Relaxed structures from a DFT study of these cases:
- Cu on Ga's site with added H near the interface of amorphous Al2O3 on amorphous InGaZnO4
- Cu on Ga's site near the interface of amorphous Al2O3 on amorphous InGaZnO4

They can include metastable forms and reference structures, such as a clean host or a free molecule. Learned potentials proposed many of the starting structures, and made any amorphous part.

A periodic cell (Al52CuGa19In20O158Zn20, charge +2), relaxed in r2SCAN:
270
Lattice="11 0 0 0 11 0 0 0 25.6374" pbc="T T T"
O 7.577 9.461 0.226
Ga 8.297 3.71 0.31
O 0.276 9.89 0.257
In 2.579 3.909 0.5
Zn 3.553 0.485 0.643
Zn 6.933 0.228 0.657
O 5.687 7.185 0.679
Ga 5.699 5.29 1.06
O 8.969 5.28 1.1
In 10.938 6.099 1.129
In 3.555 7.47 1.112
In 9.406 9.053 1.056
O 5.864 3.195 1.186
O 1.373 7.68 1.154
O 3.847 5.339 1.356
O 3.104 2.144 1.636
O 9.074 2.612 1.618
Zn 10.974 2.861 1.631
O 3.343 9.782 1.606
O 0.425 0.942 1.759
Zn 1.466 9.607 1.848
O 0.93 4.436 2.182
O 5.835 0.236 2.353
O 9.638 7.49 2.532
O 8.811 10.542 2.504
Ga 5.785 2.063 2.566
O 6.385 5.54 2.86
Zn 8.436 5.769 2.945
Ga 10.385 0.258 3.095
O 4.238 7.672 3.144
Ga 2.837 1.927 3.416
Zn 8.829 2.821 3.503
O 0.414 9.681 3.519
In 4.277 9.843 3.494
O 1.061 6.671 3.794
O 7.134 2.038 3.856
O 4.58 2.61 3.903
Zn 4.957 4.628 3.883
Ga 1.35 4.826 3.96
Ga 10.729 7.939 3.954
In 7.382 10.867 4.147
O 2.901 0.288 4.206
O 9.361 4.494 4.248
In 5.997 7.281 4.299
O 1.671 2.949 4.372
Zn 2.872 7.084 4.394
O 10.101 1.401 4.516
O 6.024 9.345 4.466
O 3.21 5.13 4.585
O 7.874 6.821 5.035
Zn 1.587 10.104 5.081
O 2.937 8.767 5.298
Ga 5.753 2.359 5.479
O 6.154 4.189 5.473
O 8.728 10.008 5.531
Zn 0.107 2.85 5.606
O 10.592 8.06 5.759
O 0.841 4.79 5.925
O 6.617 0.85 6.009
In 8.306 4.913 5.955
O 5.016 6.839 6.17
In 2.798 3.868 6.294
In 9.784 0.453 6.52
O 4.184 2.24 6.637
Zn 0.189 6.443 6.59
In 8.607 8.172 6.592
O 0.817 10.618 6.793
O 9.721 2.576 7.033
Zn 2.745 0.787 7.142
In 3.827 8.214 7.109
O 1.506 2.396 7.177
Zn 5.721 5.323 7.152
O 9.355 6.244 7.406
O 4.194 10.274 7.466
O 1.684 7.46 7.684
In 6.387 10.759 7.735
O 7.395 4.338 7.751
O 4.05 4.49 7.948
O 7.029 8.749 7.863
Ga 0.865 9.163 8.018
O 8.483 0.385 8.211
In 8.049 2.505 8.558
Ga 4.452 2.587 8.562
In 0.151 3.09 8.661
O 10.145 9.04 8.697
O 6.086 1.777 8.779
Zn 8.387 5.531 9.038
O 3.352 1.141 9.15
Zn 1.615 6.133 9.121
O 6.042 6.103 9.188
O 4.192 8.314 9.339
O 1.963 9.882 9.306
Ga 3.889 10.233 9.388
O 9.383 3.846 9.617
Ga 4.552 5.235 9.671
O 10.886 1.349 9.803
O 1.571 4.183 9.764
In 6.359 8.113 9.772
O 5.774 10.311 9.909
Zn 1.606 0.627 10
In 9.385 10.965 10.07
Ga 9.96 7.959 10.205
O 4.406 3.497 10.297
O 3.16 6.219 10.329
O 8.307 7.116 10.282
O 0.29 6.758 10.431
O 8.081 1.529 10.667
Zn 6.184 1.073 10.754
Cu 3.405 7.881 10.967
Ga 2.712 3.307 11.075
O 9.813 9.425 11.382
O 2.192 1.601 11.631
In 9.361 2.918 11.627
O 3.266 9.638 11.646
In 1.166 5.656 11.966
O 5.692 7.893 12.034
Zn 7.943 6.386 12.139
O 5.086 1.498 12.275
O 0.136 3.723 12.318
O 5.867 6.424 12.281
O 8.326 4.582 12.388
O 2.814 4.432 12.5
O 2.675 7.301 12.524
Zn 3.636 0.354 12.567
O 10.117 1.114 12.781
Ga 0.911 1.397 12.988
Zn 4.353 5.34 13.078
O 8.239 7.979 13.237
Ga 2.191 9.024 13.164
Ga 9.712 9.139 13.229
O 0.438 8.41 13.564
Ga 5.867 2.282 13.706
O 7.696 2.3 13.748
Ga 6.525 8.534 13.727
O 1.941 10.906 13.704
O 0.256 5.749 13.822
O 5.891 4.178 13.924
Al 7.893 4.118 14.02
O 6.259 10.272 14.01
Al 0.094 4.022 14.17
O 1.039 2.52 14.364
In 9.251 1.207 14.816
Al 0.526 7.125 14.831
O 3.156 9.083 14.843
O 9.561 10.106 14.753
O 9.471 3.654 14.873
O 7.633 5.635 14.996
O 4.081 5.784 15.094
O 5.71 7.58 15.196
O 5.296 1.554 15.33
Al 5.852 5.505 15.365
Al 3.746 7.531 15.512
O 2.026 6.831 15.648
Al 2.143 10.428 15.574
Al 6.187 10.992 15.593
O 3.108 3.457 15.822
O 10.2 7.347 15.905
O 0.714 4.3 16.027
Al 2.456 5.087 16.024
Al 1.463 2.536 16.1
O 7.777 0.453 16.211
Al 8.575 6.609 16.223
O 0.642 9.68 16.249
O 2.343 1.014 16.251
O 8.143 8.408 16.323
Al 9.844 9.111 16.271
Al 4.606 2.818 16.43
O 10.588 1.898 16.536
O 5.759 4.19 16.643
Al 9.806 3.57 16.724
O 5.514 9.778 16.709
Al 6.504 8.233 16.88
O 8.998 5.154 17.202
O 8.054 2.885 17.286
O 6.858 6.428 17.32
O 3.992 7.686 17.333
Al 7.268 4.46 17.571
O 2.841 10.164 17.583
Al 7.872 1.217 17.795
O 2.535 5.265 17.802
O 4.347 2 17.938
Al 4.298 9.341 17.905
O 1.605 2.607 18.026
Al 1.089 9.63 17.968
Al 2.696 1.083 18.117
O 10.179 9.174 18.326
Al 2.742 6.896 18.378
O 10.381 3.539 18.506
O 1.398 8.008 18.526
Al 10.921 1.796 18.58
Al 1.189 4.327 18.634
O 6.48 0.533 18.654
O 9.333 0.84 18.724
O 6.661 8.525 18.68
O 0.946 0.213 18.761
O 0.162 5.785 18.866
Al 7.223 6.831 19.137
Al 9.481 5.089 19.169
Al 10.731 7.476 19.206
O 7.471 4.809 19.31
O 8.976 6.914 19.262
Al 5.15 1.546 19.484
Al 9.491 10.312 19.582
O 4.551 9.37 19.677
Al 6.391 9.988 19.811
O 3.378 0.9 19.853
O 3.459 6.752 19.97
O 1.895 4.247 20.335
O 5.965 6.425 20.349
O 0.482 1.905 20.389
O 6.024 2.832 20.453
O 8.026 10.143 20.474
Al 1 0.195 20.672
Al 6.189 4.655 20.783
Al 4.856 7.778 20.779
O 2.108 9.775 20.843
O 5.594 0.384 20.895
O 9.768 4.768 20.902
O 0.136 7.524 20.942
O 10.482 10.33 21.001
Al 3.779 10.515 20.954
Al 2.954 5.475 21.081
Al 1.287 2.994 21.457
O 6.212 8.809 21.466
O 4.392 4.587 21.645
Al 6.624 1.691 21.825
Al 0.041 5.832 21.766
Al 1.685 8.187 21.766
O 3.614 8.22 22.039
Al 7.62 9.628 22.126
O 8.297 2.349 22.243
O 1.8 6.276 22.15
O 7.221 4.862 22.299
Al 8.923 4.206 22.378
O 0.996 0.478 22.49
O 2.685 2.47 22.498
O 0.364 3.929 22.609
Al 10.626 10.235 22.826
O 3.876 10.95 22.756
Al 4.149 3.373 22.919
O 7.018 0.109 23.008
O 9.085 9.076 22.968
O 5.622 2.408 23.13
O 9.796 5.957 23.064
Al 2.458 0.857 23.293
O 0.783 8.863 23.268
O 5.044 6.434 23.633
Al 6.599 5.746 23.712
Al 4.144 7.893 23.667
Al 5.367 10.824 23.728
Al 9.279 7.465 23.758
Al 8.718 1.711 23.863
O 10.016 0.516 24.171
O 9.318 3.538 24.224
O 7.589 7.158 24.21
Al 0.109 3.897 24.321
O 5.359 9.122 24.256
O 4.061 3.461 24.692
O 2.824 8.022 24.796
O 2.139 0.501 24.948
Al 5.719 2.635 25.022
Al 1.044 8.382 25.012
O 6.69 4.592 25.104
O 5.206 0.797 25.224
O 7.511 1.939 25.175
O 1.01 5.112 25.204
O 10.273 7.646 25.224
Al 6.548 8.208 25.209
O 0.591 2.548 25.354
Al 0.441 0.714 25.502

A periodic cell (Al52CuGa19In20O158Zn20, charge +1, net moment 1 μB), relaxed in r2SCAN:
270
Lattice="11 0 0 0 11 0 0 0 25.6374" pbc="T T T"
O 7.58 9.461 0.226
Ga 8.294 3.71 0.313
O 0.277 9.89 0.255
In 2.573 3.909 0.504
Zn 3.554 0.486 0.648
Zn 6.924 0.227 0.651
O 5.689 7.183 0.674
Ga 5.696 5.289 1.064
O 8.965 5.283 1.093
In 10.939 6.099 1.13
In 3.557 7.473 1.112
O 1.373 7.683 1.144
In 9.411 9.054 1.061
O 5.862 3.194 1.185
O 3.843 5.345 1.341
O 3.102 2.144 1.631
O 9.076 2.612 1.612
Zn 10.977 2.856 1.639
O 3.355 9.774 1.598
O 0.423 0.937 1.758
Zn 1.479 9.609 1.845
O 0.933 4.435 2.17
O 5.836 0.236 2.337
O 9.659 7.483 2.522
O 8.834 10.53 2.515
Ga 5.808 2.058 2.567
O 6.393 5.532 2.854
Zn 8.444 5.766 2.947
Ga 10.41 0.243 3.114
O 4.261 7.669 3.136
Ga 2.854 1.92 3.417
Zn 8.855 2.805 3.51
O 0.443 9.67 3.521
In 4.301 9.838 3.49
O 7.16 2.024 3.844
O 1.101 6.669 3.755
O 4.598 2.599 3.898
Zn 4.986 4.618 3.907
Ga 10.76 7.92 3.942
Ga 1.365 4.823 3.953
O 2.906 0.269 4.182
O 9.38 4.489 4.23
In 7.419 10.868 4.169
O 1.674 2.947 4.34
In 6.021 7.276 4.299
Zn 2.905 7.07 4.4
O 6.062 9.339 4.438
O 10.119 1.388 4.524
O 3.231 5.119 4.579
O 7.911 6.821 5.01
Zn 1.617 10.072 5.099
O 2.982 8.75 5.299
Ga 5.757 2.35 5.491
O 6.186 4.173 5.469
O 8.776 10.017 5.546
Zn 0.131 2.838 5.599
O 10.62 8.037 5.736
O 0.854 4.797 5.899
In 8.342 4.919 5.946
O 6.622 0.836 5.995
O 5.055 6.817 6.157
In 2.806 3.875 6.301
In 9.844 0.433 6.574
O 4.191 2.243 6.621
Zn 0.232 6.448 6.622
In 8.651 8.173 6.591
O 0.87 10.582 6.819
O 9.74 2.561 7.025
Zn 2.756 0.779 7.147
O 1.515 2.38 7.121
In 3.88 8.208 7.116
Zn 5.75 5.309 7.168
O 9.381 6.247 7.402
O 4.221 10.295 7.434
O 7.435 4.345 7.735
O 1.697 7.448 7.701
In 6.398 10.756 7.734
O 7.057 8.745 7.842
O 4.077 4.479 7.935
Ga 0.917 9.155 8.085
O 8.475 0.373 8.215
In 8.082 2.508 8.535
Ga 4.434 2.579 8.564
O 6.099 1.803 8.736
In 0.191 3.037 8.663
O 10.169 9.028 8.687
Zn 8.426 5.521 9.037
O 3.358 1.116 9.116
O 6.069 6.044 9.23
Zn 1.654 6.119 9.161
O 4.272 8.31 9.244
O 2.013 9.826 9.397
Ga 3.926 10.216 9.371
O 10.95 1.204 9.615
O 9.418 3.837 9.605
O 1.587 4.159 9.699
Ga 4.538 5.209 9.682
In 6.363 8.085 9.73
O 5.793 10.334 9.947
Zn 1.68 0.576 10.118
In 9.387 10.989 10.091
Ga 9.971 7.971 10.205
O 4.392 3.459 10.299
O 8.32 7.115 10.276
O 3.177 6.172 10.354
O 0.311 6.793 10.456
O 8.105 1.579 10.64
Zn 6.186 1.196 10.675
Cu 3.457 7.903 10.993
Ga 2.68 3.338 11.095
O 9.791 9.432 11.387
O 2.082 1.69 11.605
In 9.364 2.967 11.634
O 3.372 9.716 11.752
In 1.175 5.75 12.033
Zn 7.942 6.391 12.111
O 5.768 7.971 12.057
O 5.172 1.423 12.274
O 0.076 3.868 12.315
O 8.268 4.589 12.392
O 5.862 6.503 12.391
O 2.787 4.457 12.523
O 2.726 7.291 12.685
Zn 4.721 10.622 12.688
O 10.121 1.186 12.754
Ga 0.961 1.352 13.009
Zn 4.104 5.719 13.003
Ga 2.204 9.079 13.156
Ga 9.758 9.138 13.233
O 8.288 7.953 13.27
O 0.432 8.36 13.545
Ga 5.83 2.342 13.68
O 7.673 2.305 13.777
Ga 6.596 8.426 13.808
O 1.627 10.801 13.778
O 5.888 4.189 13.925
O 0.341 5.751 13.932
Al 7.86 4.126 14.033
O 6.119 10.197 14.012
Al 0.073 4.035 14.15
O 0.999 2.537 14.361
O 9.52 10.115 14.743
In 9.257 1.231 14.786
O 9.454 3.693 14.873
Al 0.526 7.164 14.889
O 3.139 9.141 14.884
O 7.581 5.644 15.02
O 4.01 5.814 15.086
O 5.675 7.574 15.228
O 5.264 1.563 15.31
Al 5.774 5.449 15.283
Al 3.698 7.567 15.538
Al 2.01 10.452 15.516
Al 6.138 0.015 15.616
O 3.07 3.464 15.836
O 1.994 6.882 15.777
O 10.153 7.366 15.919
Al 2.416 5.1 16.041
Al 1.431 2.535 16.099
O 0.679 4.287 16.102
O 7.743 0.452 16.188
Al 8.534 6.614 16.233
O 2.293 0.998 16.256
O 8.077 8.425 16.289
Al 9.789 9.124 16.274
O 0.585 9.665 16.285
Al 4.573 2.823 16.424
O 10.548 1.899 16.532
O 5.71 4.214 16.643
Al 9.801 3.592 16.717
O 5.489 9.789 16.724
Al 6.459 8.22 16.915
O 8.98 5.165 17.212
O 8.015 2.902 17.271
O 6.865 6.447 17.371
O 3.994 7.709 17.358
Al 7.236 4.487 17.561
O 2.802 10.188 17.668
Al 7.848 1.23 17.773
O 2.533 5.259 17.824
O 4.323 1.989 17.928
Al 4.264 9.369 17.919
O 1.576 2.591 18.04
Al 1.061 9.63 17.992
Al 2.667 1.074 18.119
Al 2.721 6.903 18.372
O 10.136 9.165 18.35
O 10.349 3.536 18.514
Al 10.889 1.799 18.589
Al 1.166 4.325 18.619
O 1.373 8.01 18.551
O 6.462 0.545 18.651
O 9.297 0.846 18.721
O 6.664 8.543 18.702
O 0.884 0.21 18.785
O 0.14 5.783 18.87
Al 9.458 5.083 19.175
Al 7.217 6.843 19.162
Al 10.709 7.473 19.221
O 7.452 4.803 19.316
O 8.963 6.909 19.303
Al 5.128 1.554 19.481
Al 9.472 10.324 19.59
O 4.545 9.381 19.689
Al 6.378 10.004 19.817
O 3.356 0.917 19.866
O 3.446 6.763 19.968
O 1.878 4.25 20.329
O 0.454 1.911 20.406
O 5.953 6.431 20.362
O 6.004 2.835 20.454
O 8.008 10.166 20.489
Al 0.974 0.2 20.683
Al 6.177 4.657 20.779
Al 4.843 7.787 20.781
O 2.089 9.781 20.85
O 5.579 0.393 20.896
O 9.758 4.758 20.909
O 0.122 7.522 20.956
O 10.458 10.336 21.017
Al 3.759 10.525 20.955
Al 2.942 5.478 21.069
Al 1.279 3.001 21.454
O 6.202 8.812 21.479
O 4.377 4.589 21.64
Al 6.61 1.695 21.822
Al 0.034 5.824 21.771
Al 1.674 8.187 21.767
O 3.603 8.227 22.041
O 1.794 6.277 22.149
Al 7.61 9.632 22.133
O 8.284 2.349 22.243
O 7.207 4.862 22.299
Al 8.906 4.206 22.38
O 0.984 0.478 22.502
O 2.675 2.471 22.497
O 0.369 3.94 22.612
Al 10.613 10.235 22.836
O 3.864 10.952 22.758
Al 4.138 3.378 22.917
O 7.006 0.113 23.011
O 9.072 9.076 22.975
O 5.613 2.415 23.128
O 9.785 5.955 23.067
Al 2.449 0.861 23.297
O 0.774 8.863 23.271
O 5.036 6.434 23.627
Al 6.589 5.747 23.713
Al 4.14 7.895 23.665
Al 5.356 10.824 23.727
Al 9.273 7.463 23.76
Al 8.709 1.711 23.863
O 10.003 0.515 24.176
O 9.312 3.536 24.218
O 7.582 7.158 24.209
Al 0.103 3.898 24.322
O 5.355 9.123 24.259
O 4.053 3.463 24.69
O 2.822 8.025 24.793
O 2.137 0.504 24.953
Al 5.712 2.639 25.021
Al 1.042 8.382 25.012
O 6.684 4.59 25.101
O 5.199 0.801 25.217
O 7.504 1.94 25.174
O 1.005 5.113 25.199
O 10.268 7.648 25.222
Al 6.548 8.21 25.21
O 0.584 2.546 25.351
Al 0.438 0.714 25.507

A periodic cell (Al52CuGa19In20O158Zn20, charge +1, net moment 1 μB), relaxed in r2SCAN:
270
Lattice="11 0 0 0 11 0 0 0 25.6374" pbc="T T T"
O 7.587 9.465 0.221
Ga 8.299 3.713 0.308
O 0.28 9.894 0.253
In 2.576 3.909 0.504
Zn 6.943 0.233 0.646
Zn 3.558 0.488 0.641
O 5.692 7.188 0.672
Ga 5.701 5.292 1.05
O 8.977 5.284 1.087
In 10.95 6.1 1.139
In 3.557 7.47 1.103
O 1.377 7.686 1.147
In 9.417 9.056 1.055
O 5.864 3.194 1.178
O 3.85 5.343 1.339
O 3.106 2.146 1.623
O 9.08 2.606 1.599
Zn 10.977 2.855 1.634
O 3.362 9.775 1.583
O 0.431 0.939 1.756
Zn 1.487 9.618 1.837
O 0.942 4.422 2.174
O 5.849 0.232 2.331
O 9.669 7.489 2.516
O 8.835 10.543 2.494
Ga 5.81 2.055 2.553
O 6.396 5.527 2.834
Zn 8.453 5.773 2.937
Ga 10.41 0.245 3.106
O 4.259 7.662 3.117
Ga 2.859 1.918 3.406
Zn 8.867 2.795 3.498
O 0.443 9.672 3.506
In 4.305 9.828 3.473
O 7.163 2.028 3.83
O 1.096 6.651 3.758
O 4.602 2.591 3.886
Zn 4.968 4.615 3.866
Ga 10.773 7.922 3.935
Ga 1.349 4.801 3.961
In 7.419 10.865 4.144
O 2.922 0.267 4.16
O 9.406 4.482 4.198
In 6.032 7.271 4.254
O 1.679 2.919 4.359
Zn 2.911 7.05 4.384
O 6.064 9.334 4.426
O 10.12 1.389 4.518
O 3.218 5.097 4.559
O 7.926 6.804 4.954
Zn 1.629 10.089 5.065
O 2.977 8.749 5.261
O 6.18 4.177 5.421
Ga 5.78 2.347 5.468
O 8.79 9.993 5.494
Zn 0.159 2.801 5.641
O 10.643 8.039 5.734
O 0.857 4.766 5.901
In 8.349 4.898 5.899
O 6.676 0.851 5.99
O 5.032 6.794 6.079
In 2.825 3.853 6.288
In 9.836 0.401 6.546
In 8.658 8.15 6.542
O 4.22 2.22 6.61
Zn 0.236 6.425 6.597
O 0.876 10.597 6.775
O 9.797 2.5 7.066
Zn 5.749 5.276 7.088
In 3.905 8.205 7.057
Zn 2.777 0.771 7.15
O 1.555 2.386 7.191
O 9.378 6.216 7.342
O 4.231 10.296 7.397
O 1.724 7.419 7.648
O 7.473 4.238 7.657
O 7.037 8.729 7.737
In 6.41 10.749 7.709
O 4.081 4.451 7.919
Ga 0.934 9.13 7.992
O 8.505 0.331 8.217
In 8.085 2.451 8.541
Ga 4.479 2.562 8.551
O 10.202 9.025 8.627
In 0.189 3.026 8.718
O 6.112 1.743 8.759
Zn 8.422 5.468 8.965
O 6.134 6.007 8.995
Zn 1.737 6.117 9.125
O 3.402 1.104 9.151
O 4.268 8.27 9.186
O 2.029 9.834 9.286
Ga 3.946 10.173 9.329
O 9.386 3.792 9.637
Ga 4.64 5.226 9.636
In 6.384 8.036 9.616
O 10.965 1.236 9.761
O 1.571 4.151 9.8
O 5.816 10.261 9.88
Zn 1.697 0.563 10.063
O 8.384 7.101 10.131
Ga 10.018 7.948 10.126
In 9.406 10.959 10.096
O 4.474 3.479 10.276
O 3.251 6.131 10.314
O 0.326 6.733 10.366
Zn 6.173 1.031 10.74
O 8.074 1.5 10.66
Cu 3.38 7.892 10.914
Ga 2.793 3.352 11.079
O 9.826 9.382 11.349
O 6.026 6.893 11.507
O 2.205 1.657 11.643
In 9.238 2.926 11.691
O 3.244 9.692 11.682
In 1.066 5.594 11.931
Zn 7.952 6.466 11.994
O 5.114 1.486 12.282
O 0.038 3.703 12.355
O 8.299 4.684 12.4
Zn 3.631 0.369 12.548
O 2.777 4.456 12.521
O 2.534 7.259 12.553
O 10.099 1.095 12.759
O 5.423 7.27 12.799
Ga 0.888 1.446 12.962
Zn 3.921 5.877 13.055
Ga 2.176 9.022 13.133
O 8.188 8.01 13.19
Ga 9.683 9.153 13.209
O 0.396 8.449 13.586
Ga 5.868 2.338 13.688
O 7.72 2.343 13.654
O 1.873 10.929 13.702
O 0.23 5.754 13.834
Ga 6.529 8.436 13.918
O 5.93 4.197 13.964
Al 7.848 4.197 14.027
O 6.221 10.186 14.081
Al 0.038 4.038 14.197
O 0.969 2.526 14.384
O 9.501 10.12 14.739
In 9.225 1.225 14.795
Al 0.492 7.146 14.824
O 9.409 3.697 14.903
O 3.096 9.096 14.868
O 7.574 5.703 15.035
O 3.987 5.82 15.087
O 5.301 1.589 15.321
Al 5.763 5.485 15.295
O 5.646 7.557 15.39
Al 2.052 10.463 15.509
Al 3.679 7.566 15.596
Al 6.151 10.997 15.616
O 1.956 6.859 15.719
O 3.07 3.472 15.842
O 10.15 7.375 15.895
Al 2.403 5.104 16.042
Al 1.427 2.546 16.109
O 0.675 4.31 16.051
O 7.745 0.498 16.21
O 2.3 1.016 16.254
Al 8.536 6.636 16.261
O 8.087 8.441 16.324
Al 9.797 9.135 16.255
O 0.586 9.719 16.261
Al 4.587 2.847 16.427
O 10.537 1.919 16.552
Al 9.758 3.592 16.744
O 5.699 4.259 16.669
O 5.489 9.808 16.782
Al 6.473 8.24 16.966
O 8.987 5.185 17.233
O 7.999 2.935 17.307
O 6.896 6.463 17.432
O 3.929 7.721 17.4
Al 7.225 4.53 17.592
O 2.795 10.204 17.652
Al 7.843 1.258 17.797
O 2.508 5.276 17.824
O 4.326 2.009 17.93
Al 4.244 9.378 17.94
O 1.575 2.612 18.038
Al 1.047 9.655 17.974
Al 2.671 1.091 18.116
O 10.136 9.188 18.344
Al 2.684 6.908 18.412
O 10.356 3.556 18.524
Al 10.889 1.813 18.593
Al 1.164 4.336 18.647
O 1.356 8.038 18.555
O 6.466 0.566 18.675
O 9.295 0.871 18.739
O 6.677 8.556 18.746
O 0.888 0.228 18.783
O 0.15 5.802 18.894
Al 9.464 5.101 19.195
Al 7.231 6.862 19.207
Al 10.711 7.496 19.241
O 8.976 6.927 19.344
O 7.465 4.817 19.352
Al 5.126 1.57 19.485
Al 9.468 10.341 19.591
O 4.542 9.392 19.704
Al 6.378 10.024 19.833
O 3.358 0.927 19.862
O 3.435 6.77 19.992
O 1.887 4.258 20.344
O 0.46 1.923 20.407
O 5.949 6.442 20.385
O 6.002 2.848 20.46
O 8.01 10.188 20.503
Al 0.976 0.21 20.681
Al 6.18 4.667 20.793
Al 4.843 7.801 20.793
O 5.573 0.407 20.909
O 9.772 4.761 20.922
O 2.094 9.795 20.858
O 0.136 7.531 20.973
O 10.462 10.341 21.014
Al 3.759 10.541 20.962
Al 2.945 5.485 21.096
Al 1.284 3.004 21.464
O 6.202 8.828 21.495
O 4.382 4.596 21.655
Al 6.613 1.704 21.823
Al 0.044 5.83 21.786
Al 1.683 8.199 21.779
O 3.604 8.237 22.052
Al 7.616 9.642 22.142
O 8.287 2.355 22.241
O 1.8 6.284 22.173
O 7.213 4.869 22.308
Al 8.91 4.211 22.386
O 0.982 0.493 22.5
O 2.683 2.472 22.499
O 0.385 3.949 22.622
Al 10.617 10.242 22.835
O 3.865 10.958 22.764
Al 4.142 3.379 22.922
O 7.014 0.123 23.02
O 9.08 9.081 22.977
O 5.619 2.419 23.131
O 9.789 5.959 23.076
Al 2.448 0.864 23.299
O 0.781 8.878 23.276
O 5.039 6.442 23.634
Al 6.593 5.756 23.716
Al 4.144 7.903 23.672
Al 5.361 10.831 23.727
Al 9.277 7.469 23.763
Al 8.708 1.71 23.858
O 10.005 0.518 24.176
O 9.316 3.538 24.216
O 7.585 7.167 24.208
Al 0.106 3.903 24.327
O 5.356 9.132 24.264
O 4.057 3.466 24.692
O 2.821 8.026 24.792
O 2.137 0.505 24.952
Al 5.715 2.639 25.021
Al 1.042 8.386 25.014
O 6.691 4.598 25.101
O 5.204 0.805 25.218
O 7.507 1.945 25.171
O 1.01 5.116 25.206
O 10.275 7.65 25.222
Al 6.551 8.218 25.21
O 0.588 2.549 25.349
Al 0.439 0.718 25.505
